Relaxed structures from a DFT study of a regular O atom near the interface of amorphous HfO2 on amorphous In3GaZn2O8

They can include metastable forms and reference structures, such as a clean host or a free molecule. Learned potentials proposed many of the starting structures, and made any amorphous part.

A reaction's end (Ga10HHf40In30O160Zn20, charge +1), relaxed in r2SCAN:
261
Lattice="11 0 0 0 11 0 0 0 26.6804" pbc="T T T"
In 1.72 9.254 0.249
O 4.344 5.754 0.33
O 5.054 0.038 0.512
Ga 0.839 4.093 0.744
O 3.47 8.271 0.721
O 10.51 5.406 0.923
In 9.631 1.846 0.952
Zn 5.049 1.902 1.074
O 0.399 7.802 1.132
O 7.002 5.314 1.419
Zn 6.898 7.396 1.408
O 7.406 9.664 1.464
O 8.846 7.35 1.582
In 9.586 9.405 1.785
In 1.885 0.972 1.923
O 0.572 2.621 1.913
In 4.861 9.517 1.936
O 0.669 10.246 1.87
O 1.934 5.06 1.992
In 3.646 6.521 2.11
Zn 7.197 0.455 2.2
In 8.871 5.273 2.34
O 3.552 2.185 2.4
Zn 5.905 4.134 2.425
Ga 0.718 6.461 2.404
O 9.202 0.424 2.484
O 6.407 2.294 2.513
O 9.123 3.209 2.776
O 5.383 7.623 2.752
O 3.112 10.431 2.893
Zn 3.01 3.812 3.3
O 2.097 7.358 3.291
O 4.591 5.026 3.46
O 5.777 10.736 3.506
In 1.496 9.276 3.632
O 10.495 5.928 3.674
Zn 4.23 0.875 3.79
O 10.23 9.102 3.884
Zn 7.717 2.433 3.977
In 10.971 3.409 3.977
O 7.874 5.63 4.248
O 0.63 1.306 4.268
In 9.911 0.137 4.512
In 5.772 6.58 4.639
In 9.229 7.385 4.674
O 1.839 3.941 4.804
O 7.276 8.104 4.894
O 7.983 0.703 4.986
In 6.621 9.962 5.277
O 3.466 1.389 5.44
O 9.761 3.678 5.641
O 3.822 6.911 5.605
O 7.021 3.103 5.704
O 1.804 9.377 5.68
Ga 8.059 4.661 5.866
In 1.507 1.188 6.187
In 2.601 5.278 6.21
O 4.706 9.741 6.251
O 6.294 5.532 6.372
Ga 3.317 8.501 6.361
O 10.636 0.041 6.531
O 9.885 7.937 6.578
Ga 4.22 0.438 6.827
Zn 5.46 3.614 6.85
In 7.574 1.428 6.995
Zn 0.32 9.18 6.952
O 7.344 10.352 7.221
O 5.504 1.586 7.424
O 0.976 5.547 7.442
O 3.815 4.271 7.528
O 8.795 5.313 7.482
In 10.553 3.98 7.634
O 2.702 0.307 7.853
O 0.841 2.267 7.92
Ga 9.147 7.04 7.96
O 9.051 2.339 8.086
O 2.766 8.139 8.07
Zn 6.332 6.071 8.185
In 10.303 0.609 8.541
O 6.333 4.139 8.823
O 7.514 7.521 8.792
Zn 1.482 6.836 8.86
O 0.432 9.713 8.892
In 6.905 9.623 9.078
Zn 2.155 1.853 9.302
O 10.447 7.082 9.332
Zn 5.354 1.238 9.406
In 2.615 9.76 9.43
In 4.354 4.43 9.596
H 1.797 4.565 9.643
O 7.218 1.265 9.694
O 8.921 10.072 9.676
O 4.857 10.309 9.673
In 8.019 3.383 9.753
O 10.079 4.248 9.798
O 3.964 2.413 9.883
O 5.129 6.443 9.895
O 2.347 5.289 9.983
Ga 10.272 8.862 10.178
O 10.385 1.169 10.512
O 1.907 7.907 10.615
O 2.311 0.392 10.694
Ga 9.813 5.897 10.793
In 7.004 7.045 11.037
In 8.441 0.591 11.231
O 1.655 2.925 11.207
O 8.015 5.248 11.164
O 6.583 9.073 11.159
In 3.839 7.342 11.282
O 9.116 7.665 11.322
In 10.607 2.998 11.607
Ga 5.154 10.154 11.676
Zn 0.749 0.343 11.782
O 8.5 2.698 11.771
In 3.559 1.889 11.915
O 10.911 9.55 11.891
O 4.087 4.148 11.986
O 3.571 9.262 12.092
O 5.476 0.919 12.245
In 2.042 4.752 12.159
O 10.894 5.24 12.174
O 5.481 6.774 12.604
In 1.459 8.348 12.738
Zn 8.053 4.21 12.924
O 8.192 10.684 13.039
O 10.871 1.447 13.127
O 2.669 6.564 13.096
In 9.216 8.785 13.114
Ga 4.997 5.101 13.261
O 2.668 0.985 13.565
O 6.386 4.057 13.786
O 10.804 7.507 13.812
O 5.406 9.884 13.775
O 1.234 3.911 13.969
O 7.821 7.647 14.052
Zn 5.983 8.053 14.058
Zn 3.454 10.294 14.244
Hf 6.432 0.488 14.277
O 9.225 4.575 14.407
Hf 10.994 5.591 14.388
Zn 9.819 0.693 14.657
Hf 1.225 1.985 14.695
O 2.27 8.717 14.691
O 4.32 5.29 14.986
O 5.194 1.935 15.116
O 8.138 0.433 15.407
Hf 3.184 7.01 15.407
O 0.528 10.92 15.353
O 10.462 2.402 15.639
Zn 8.308 6.701 15.599
O 4.95 7.985 15.695
Hf 5.817 3.898 15.786
O 1.513 5.926 15.815
O 2.477 2.352 16.235
O 10.027 5.952 16.244
O 3.177 10.69 16.231
O 5.938 10.821 16.238
O 7.497 2.802 16.356
Hf 9.286 3.835 16.426
O 6.932 5.471 16.38
Hf 1.422 9.736 16.66
Hf 4.354 1.188 16.869
O 7.675 7.968 17.039
Hf 5.851 8.966 17.23
Hf 7.807 0.918 17.335
O 2.561 7.822 17.298
O 4.651 3.427 17.354
O 10.845 8.294 17.363
O 0.17 4.116 17.576
Hf 0.672 6.414 17.657
O 9.507 10.697 17.659
Hf 2.058 3.324 17.911
O 9.272 2.103 18.224
O 8.648 4.662 18.192
O 5.972 1.301 18.342
Hf 9.085 8.817 18.329
Hf 7.097 6.033 18.351
O 5.346 7.422 18.449
O 4.511 9.943 18.526
O 7.26 10.039 18.547
O 1.331 10.688 18.451
O 3.387 1.883 18.681
O 2.208 5.197 18.712
O 0.924 2.152 19.121
Hf 10.52 0.58 19.218
O 6 4.831 19.345
Hf 10.072 3.696 19.426
Hf 3.632 8.173 19.386
Hf 5.255 3.016 19.453
O 10.701 5.886 19.491
O 8.372 7.204 19.484
O 1.513 7.736 19.741
O 10.044 9.498 19.989
Hf 2.526 0.685 20.099
Hf 5.932 10.735 20.055
O 6.843 2.455 20.516
Hf 1.548 5.795 20.638
O 4.536 1.061 20.741
O 9.845 1.956 20.689
O 8.729 4.518 20.719
O 3.646 6.596 20.656
O 2.74 9.72 20.74
O 5.108 9.067 20.918
O 0.658 0.196 20.997
O 0.501 4.01 21.032
O 4.291 3.71 21.138
Hf 9.311 6.362 21.138
Hf 0.723 9.086 21.194
O 7.359 10.694 21.403
O 2.311 1.941 21.718
O 0.117 6.993 21.877
Hf 7.511 3.502 21.999
Hf 0.327 2.158 22.075
O 8.045 7.625 22.088
Hf 4.41 5.509 22.219
O 6.423 5.217 22.383
O 2.272 5.651 22.534
Hf 3.92 9.15 22.597
Hf 4.162 2.17 22.654
Hf 8.223 9.538 22.666
O 1.977 8.574 22.826
O 10.237 9.415 22.794
O 4.202 0.05 23.116
O 8.867 5.375 23.077
O 6.203 2.378 23.258
O 8.916 2.618 23.274
O 4.814 7.381 23.277
O 4.045 4.07 23.626
O 0.613 0.686 23.717
O 0.449 3.268 23.808
Hf 7.267 6.598 23.799
Hf 1.357 6.876 23.823
O 7.282 8.657 24.263
O 8.623 10.927 24.261
Hf 9.736 4.217 24.539
O 3.223 1.857 24.561
Hf 7.534 1.716 24.676
Hf 10.519 10.264 24.688
O 6.141 0.2 24.921
O 10.939 5.919 24.909
O 3.751 9.212 24.858
O 5.765 5.805 24.999
O 2.807 6.31 25.051
O 0.586 8.511 25.236
Hf 4.132 0.135 25.256
Hf 1.178 1.915 25.257
O 8.059 3.517 25.49
O 8.41 6.275 25.492
Hf 3.866 4.325 25.597
Hf 4.489 7.389 25.586
Hf 7.29 9.896 26.062
O 10.842 0.594 26.192
O 10.609 3.145 26.197
O 9.296 9.16 26.218
O 2.181 3.513 26.295
Zn 6.775 4.698 26.293
O 5.308 3.166 26.351
Hf 10.033 7.123 26.355
O 2.379 0.315 26.491
O 6.037 8.308 26.552
O 7.926 0.975 26.653

A reaction's end (Ga10HHf40In30O160Zn20, charge +1), relaxed in r2SCAN:
261
Lattice="11 0 0 0 11 0 0 0 26.6804" pbc="T T T"
In 1.731 9.256 0.249
O 4.355 5.751 0.329
O 5.056 0.028 0.521
Ga 0.853 4.085 0.744
O 3.478 8.271 0.732
In 9.642 1.842 0.948
O 10.526 5.402 0.919
Zn 5.05 1.893 1.077
O 0.415 7.796 1.134
O 7.013 5.32 1.419
Zn 6.916 7.407 1.417
O 7.423 9.652 1.468
O 8.866 7.347 1.6
In 9.613 9.4 1.785
O 0.591 2.619 1.921
O 0.7 10.23 1.889
In 1.894 0.962 1.97
O 1.954 5.055 1.987
In 4.865 9.518 1.955
In 3.663 6.518 2.108
Zn 7.216 0.45 2.187
In 8.888 5.261 2.33
O 3.571 2.17 2.425
Zn 5.916 4.131 2.414
Ga 0.738 6.453 2.402
O 9.232 0.415 2.472
O 6.427 2.294 2.489
O 9.146 3.202 2.772
O 5.392 7.621 2.76
O 3.127 10.417 2.955
Zn 3.03 3.811 3.298
O 2.117 7.338 3.31
O 4.608 5.026 3.459
O 5.801 10.741 3.507
O 10.517 5.911 3.668
In 1.515 9.25 3.667
Zn 4.253 0.871 3.829
O 10.27 9.103 3.893
Zn 7.728 2.432 3.953
In 10.993 3.405 3.981
O 7.898 5.618 4.237
O 0.695 1.298 4.272
In 9.954 0.151 4.498
In 5.806 6.561 4.631
In 9.247 7.376 4.647
O 1.858 3.955 4.801
O 8.021 0.707 4.947
O 7.296 8.097 4.87
In 6.676 9.965 5.265
O 3.508 1.385 5.485
O 7.051 3.096 5.681
O 9.804 3.67 5.656
O 3.868 6.905 5.658
O 1.831 9.265 5.749
Ga 8.093 4.646 5.852
In 1.548 1.194 6.225
In 2.601 5.279 6.214
Ga 3.404 8.524 6.335
O 4.764 9.763 6.251
O 6.314 5.505 6.356
O 10.669 0.051 6.519
O 9.894 7.92 6.546
Ga 4.27 0.448 6.89
Zn 5.488 3.606 6.862
Zn 0.28 9.181 6.946
In 7.633 1.434 6.958
O 7.444 10.361 7.185
O 5.569 1.602 7.433
O 3.825 4.276 7.509
O 8.798 5.31 7.465
O 1.018 5.551 7.499
In 10.564 3.98 7.674
O 2.737 0.266 7.868
O 0.863 2.27 7.928
Ga 9.128 7.054 7.933
O 9.076 2.325 8.101
Zn 6.388 6.056 8.163
O 3.105 8.086 8.208
H 3.901 7.606 8.522
In 10.342 0.574 8.563
O 7.523 7.569 8.745
O 6.322 4.121 8.84
O 0.566 9.713 8.834
Zn 1.352 6.573 9.111
In 7.04 9.718 9.087
O 10.378 7.016 9.298
Zn 5.407 1.314 9.438
Zn 2.116 1.979 9.379
In 2.669 9.84 9.544
In 4.306 4.477 9.566
O 4.947 10.377 9.585
O 7.28 1.149 9.698
O 5.162 6.56 9.732
O 9.095 10.025 9.692
In 8.011 3.354 9.751
O 10.037 4.252 9.807
O 3.981 2.455 9.888
Ga 10.522 8.794 10.238
O 2.642 5.626 10.266
O 10.442 1.199 10.516
O 2.307 0.485 10.74
O 1.376 7.988 10.666
Ga 9.756 5.906 10.808
In 6.982 7.09 10.959
O 1.645 2.966 11.198
O 7.96 5.27 11.163
In 3.723 7.169 11.23
O 6.665 9.127 11.152
In 8.544 0.556 11.252
O 9.148 7.669 11.329
In 10.595 3.033 11.601
O 3.541 9.171 11.579
Ga 5.157 10.134 11.574
O 8.48 2.692 11.752
Zn 0.774 0.394 11.872
In 3.569 1.927 11.942
O 10.828 9.677 12.04
O 4.066 4.09 12.085
O 5.438 0.901 12.224
In 2.024 4.764 12.153
O 10.856 5.242 12.183
O 5.421 6.755 12.528
In 1.333 8.346 12.784
Zn 8.042 4.21 12.905
In 9.13 8.794 13.1
O 8.097 10.701 13.051
O 10.8 1.507 13.154
O 2.604 6.602 13.158
Ga 5.002 5.097 13.275
O 2.592 0.989 13.557
O 5.213 9.854 13.658
O 6.398 4.077 13.809
O 10.709 7.507 13.864
O 1.209 3.923 13.973
Zn 5.884 8.051 13.997
O 7.729 7.694 14.073
Hf 6.355 0.432 14.234
Zn 3.381 10.37 14.336
O 9.194 4.579 14.412
Hf 10.959 5.591 14.391
Zn 9.763 0.708 14.68
Hf 1.168 2.014 14.709
O 2.25 8.765 14.658
O 4.312 5.31 14.995
O 5.188 1.932 15.096
O 8.064 0.45 15.407
Hf 3.143 7.011 15.371
O 0.475 10.934 15.367
Zn 8.278 6.719 15.583
O 10.42 2.412 15.674
O 4.907 7.986 15.674
Hf 5.809 3.902 15.789
O 1.482 5.93 15.822
O 2.454 2.374 16.229
O 5.837 10.761 16.169
O 9.992 5.957 16.255
O 3.104 10.721 16.281
O 7.472 2.814 16.389
Hf 9.251 3.862 16.439
O 6.933 5.464 16.388
Hf 1.355 9.743 16.68
Hf 4.331 1.201 16.855
O 7.647 7.956 17.051
Hf 5.82 8.946 17.212
Hf 7.793 0.933 17.336
O 4.635 3.418 17.35
O 2.509 7.841 17.279
O 10.804 8.295 17.375
O 0.145 4.121 17.585
Hf 0.648 6.421 17.66
O 9.488 10.698 17.663
Hf 2.031 3.326 17.915
O 9.242 2.097 18.25
O 8.629 4.663 18.216
O 5.943 1.284 18.314
Hf 9.048 8.82 18.339
Hf 7.077 6.032 18.357
O 5.308 7.399 18.431
O 4.494 9.92 18.523
O 7.23 10.043 18.522
O 1.291 10.681 18.471
O 3.362 1.88 18.677
O 2.191 5.198 18.713
O 0.897 2.15 19.125
Hf 10.488 0.578 19.236
O 5.981 4.822 19.348
Hf 5.238 3.006 19.446
Hf 10.059 3.693 19.436
Hf 3.608 8.163 19.375
O 10.685 5.884 19.502
O 8.349 7.202 19.494
O 1.494 7.732 19.738
O 10.016 9.497 20.001
Hf 5.909 10.717 20.044
Hf 2.505 0.681 20.097
O 6.83 2.439 20.504
Hf 1.536 5.791 20.642
O 4.522 1.05 20.731
O 9.827 1.957 20.709
O 8.721 4.513 20.735
O 3.631 6.591 20.657
O 2.724 9.717 20.737
O 5.091 9.052 20.911
O 0.64 0.194 21.008
O 0.495 4.005 21.038
O 4.285 3.699 21.137
Hf 9.302 6.359 21.142
Hf 0.708 9.083 21.194
O 7.343 10.674 21.389
O 2.303 1.934 21.72
O 0.11 6.99 21.882
Hf 7.498 3.482 21.991
Hf 0.321 2.155 22.083
O 8.036 7.623 22.093
Hf 4.407 5.501 22.212
O 6.422 5.205 22.383
O 2.269 5.643 22.537
Hf 3.912 9.141 22.592
Hf 4.156 2.158 22.651
Hf 8.215 9.536 22.665
O 1.969 8.57 22.825
O 10.229 9.41 22.798
O 4.205 0.038 23.116
O 8.871 5.379 23.089
O 6.198 2.365 23.259
O 8.905 2.617 23.281
O 4.807 7.375 23.277
O 4.045 4.061 23.623
O 0.613 0.68 23.725
O 0.446 3.26 23.816
Hf 7.271 6.592 23.801
Hf 1.36 6.871 23.825
O 7.282 8.653 24.266
O 8.62 10.925 24.264
Hf 9.736 4.211 24.542
O 3.222 1.843 24.558
Hf 7.53 1.714 24.685
Hf 10.517 10.257 24.689
O 6.141 0.194 24.931
O 10.942 5.913 24.91
O 3.743 9.206 24.864
O 5.766 5.798 24.996
O 2.81 6.306 25.057
O 0.59 8.507 25.24
Hf 4.133 0.127 25.26
Hf 1.184 1.903 25.266
O 8.065 3.51 25.505
O 8.412 6.276 25.502
Hf 3.873 4.322 25.593
Hf 4.494 7.386 25.587
Hf 7.295 9.887 26.065
O 10.848 0.579 26.199
O 10.618 3.136 26.203
O 9.301 9.152 26.22
O 2.189 3.508 26.29
Zn 6.779 4.7 26.296
O 5.31 3.159 26.351
Hf 10.044 7.117 26.355
O 2.389 0.319 26.509
O 6.044 8.3 26.555
O 7.93 0.966 26.66

A reaction's end (Ga10HHf40In30O160Zn20, charge +1), relaxed in HSE06:
261
Lattice="11 0 0 0 11 0 0 0 26.6804" pbc="T T T"
O 4.346 5.767 0.331
In 1.724 9.236 0.267
O 5.042 0.028 0.546
Ga 0.841 4.069 0.749
O 3.481 8.279 0.737
O 10.53 5.398 0.929
In 9.654 1.815 0.951
Zn 5.069 1.896 1.082
O 0.416 7.787 1.129
O 7.024 5.314 1.437
Zn 6.919 7.408 1.419
O 7.451 9.648 1.466
O 8.874 7.358 1.579
In 9.633 9.403 1.805
In 1.913 0.933 1.932
O 0.607 2.584 1.912
O 0.723 10.204 1.927
O 1.946 5.049 1.985
In 4.855 9.517 1.966
In 3.674 6.519 2.107
Zn 7.221 0.419 2.216
In 8.902 5.289 2.337
O 3.563 2.157 2.406
Ga 0.744 6.457 2.4
O 9.243 0.418 2.502
O 6.427 2.284 2.521
Zn 5.941 4.139 2.464
O 9.171 3.224 2.761
O 5.392 7.629 2.772
O 3.131 10.412 2.961
Zn 3.022 3.805 3.264
O 2.135 7.335 3.291
O 4.599 5.039 3.472
O 5.809 10.71 3.543
O 10.515 5.965 3.671
In 1.569 9.234 3.732
Zn 4.267 0.876 3.799
Zn 7.789 2.388 3.936
O 10.291 9.117 3.915
In 10.99 3.395 3.964
O 7.914 5.677 4.213
O 0.659 1.33 4.317
In 9.98 0.132 4.549
In 5.791 6.614 4.653
In 9.267 7.408 4.693
O 1.854 3.918 4.786
O 7.304 8.115 4.926
O 8.052 0.677 4.986
In 6.653 9.964 5.324
O 3.528 1.402 5.45
O 7.108 3.094 5.634
O 9.81 3.712 5.632
Ga 8.107 4.675 5.793
O 3.879 6.925 5.75
O 1.868 9.19 5.798
In 2.633 5.272 6.147
In 1.57 1.371 6.217
O 6.333 5.493 6.304
O 4.75 9.743 6.353
O 10.733 0.124 6.587
O 9.932 8.023 6.566
Ga 3.396 8.48 6.583
Zn 5.51 3.586 6.69
Ga 4.275 0.471 6.853
In 7.647 1.458 6.968
Zn 0.345 9.273 6.997
O 7.408 10.395 7.232
O 5.589 1.607 7.401
O 3.851 4.163 7.361
O 8.828 5.43 7.371
O 1.017 5.588 7.381
In 10.533 4.055 7.634
O 2.714 0.381 7.795
O 0.886 2.403 7.935
Ga 9.207 7.126 7.94
O 9.103 2.34 8.076
Zn 6.576 6.009 8.117
O 2.949 8.168 8.421
In 10.376 0.685 8.599
O 6.469 4.083 8.739
O 7.588 7.573 8.754
H 2.062 4.643 8.874
Zn 1.46 6.834 8.871
O 0.526 9.739 8.965
In 6.962 9.654 9.074
O 10.492 7.154 9.332
Zn 5.447 1.375 9.417
In 4.485 4.386 9.399
In 2.706 10.063 9.428
Zn 2.057 2.14 9.458
O 2.5 5.147 9.574
O 4.946 10.475 9.559
O 10.021 4.355 9.727
O 5.289 6.347 9.733
O 8.959 10.135 9.71
O 7.294 1.352 9.808
In 8.108 3.375 9.801
O 3.993 2.474 9.913
Ga 10.27 8.897 10.188
O 10.431 1.25 10.566
O 2.275 0.599 10.717
In 3.91 7.451 10.698
Ga 9.764 5.916 10.783
O 1.885 7.088 11.01
O 6.391 8.991 11.032
In 6.962 7.031 11.088
O 1.6 3.067 11.223
O 7.973 5.268 11.186
In 8.531 0.66 11.307
O 9.067 7.69 11.283
O 3.408 9.269 11.462
Ga 5.059 10.202 11.576
Zn 0.75 0.29 11.819
In 1.955 5.035 11.802
O 8.587 2.754 11.856
In 10.666 3.018 11.943
O 10.996 9.454 11.868
In 3.51 2.043 11.969
O 3.921 4.241 11.985
O 5.379 0.936 12.237
O 10.825 5.274 12.163
O 5.189 6.827 12.466
In 1.406 8.165 12.798
Zn 8.025 4.27 12.961
O 8.049 10.571 12.961
In 9.148 8.733 13.107
O 10.773 1.264 13.199
Ga 4.873 5.154 13.222
O 2.6 1.003 13.551
O 2.136 6.293 13.581
O 5.156 9.843 13.603
O 6.3 4.128 13.702
O 0.98 3.731 13.868
O 10.669 7.532 13.9
O 7.659 7.597 13.945
Zn 5.807 8.03 13.969
Hf 6.319 0.39 14.221
Zn 3.333 10.356 14.349
O 9.245 4.603 14.409
Hf 0.114 5.577 14.397
O 2.301 8.703 14.623
Hf 1.145 1.92 14.738
Zn 9.768 0.605 14.809
O 4.32 5.291 14.994
O 5.2 1.914 15.057
O 8.022 0.35 15.381
Hf 3.083 6.91 15.421
O 0.486 10.86 15.412
Zn 8.299 6.691 15.503
O 10.378 2.331 15.713
Hf 5.824 3.885 15.716
O 4.865 7.942 15.661
O 1.526 5.712 16
O 5.775 10.734 16.138
O 2.441 2.393 16.215
O 10.038 5.957 16.24
O 7.494 2.771 16.316
O 6.978 5.415 16.337
O 3.072 10.734 16.295
Hf 9.254 3.861 16.401
Hf 1.369 9.693 16.738
Hf 4.319 1.225 16.83
O 7.63 7.924 17.01
Hf 5.783 8.906 17.181
Hf 7.772 0.914 17.318
O 4.702 3.37 17.297
O 2.438 7.812 17.271
O 10.774 8.277 17.403
O 0.072 4.068 17.621
Hf 0.597 6.395 17.695
O 9.457 10.678 17.66
Hf 1.955 3.314 17.907
O 8.61 4.63 18.193
O 5.927 1.256 18.303
O 9.176 2.044 18.304
Hf 7.075 6 18.313
Hf 9.008 8.801 18.331
O 5.289 7.37 18.412
O 4.476 9.869 18.52
O 7.193 10.012 18.489
O 1.267 10.65 18.498
O 3.34 1.906 18.665
O 2.147 5.139 18.758
O 0.865 2.109 19.128
Hf 10.447 0.548 19.255
O 5.963 4.803 19.3
Hf 5.228 2.993 19.431
Hf 10.003 3.655 19.448
Hf 3.623 8.131 19.422
O 10.659 5.86 19.524
O 8.325 7.175 19.474
O 1.499 7.704 19.764
O 9.993 9.478 19.996
Hf 5.871 10.679 20.015
Hf 2.478 0.677 20.082
O 6.8 2.432 20.509
O 4.495 1.017 20.71
O 9.806 1.929 20.732
O 8.675 4.505 20.729
Hf 1.511 5.763 20.661
O 3.619 6.539 20.667
O 2.702 9.712 20.748
O 5.049 9.007 20.902
O 0.623 0.179 21.01
O 0.454 3.979 21.045
Hf 9.28 6.341 21.139
O 4.306 3.677 21.154
Hf 0.695 9.067 21.193
O 7.3 10.614 21.366
O 2.293 1.92 21.712
O 0.091 6.974 21.889
Hf 7.465 3.472 21.999
Hf 0.31 2.139 22.083
O 8.03 7.612 22.097
Hf 4.39 5.479 22.236
O 6.407 5.202 22.398
Hf 4.146 2.135 22.648
O 2.25 5.622 22.551
Hf 3.889 9.135 22.603
Hf 8.202 9.525 22.664
O 1.952 8.556 22.826
O 10.215 9.401 22.801
O 4.214 0.026 23.124
O 8.859 5.365 23.082
O 6.184 2.345 23.269
O 8.873 2.618 23.291
O 4.782 7.37 23.279
O 4.031 4.035 23.638
O 0.598 0.671 23.727
O 0.416 3.239 23.822
Hf 7.271 6.58 23.804
Hf 1.349 6.86 23.83
O 7.287 8.639 24.269
O 8.611 10.912 24.263
O 3.204 1.811 24.56
Hf 9.714 4.21 24.552
Hf 7.526 1.706 24.69
Hf 10.513 10.244 24.689
O 10.937 5.905 24.916
O 3.738 9.201 24.858
O 6.139 0.187 24.959
O 5.761 5.806 25.003
O 2.812 6.305 25.056
O 0.592 8.501 25.248
Hf 4.131 0.114 25.269
Hf 1.171 1.899 25.259
O 8.045 3.504 25.506
O 8.423 6.252 25.493
Hf 3.854 4.337 25.601
Hf 4.493 7.392 25.59
Hf 7.312 9.88 26.069
O 10.852 0.568 26.199
O 10.601 3.126 26.213
O 9.313 9.149 26.221
O 2.172 3.507 26.281
Zn 6.765 4.695 26.311
O 5.284 3.183 26.375
Hf 10.04 7.114 26.362
O 2.383 0.285 26.515
O 6.044 8.308 26.56
O 7.946 0.96 26.66
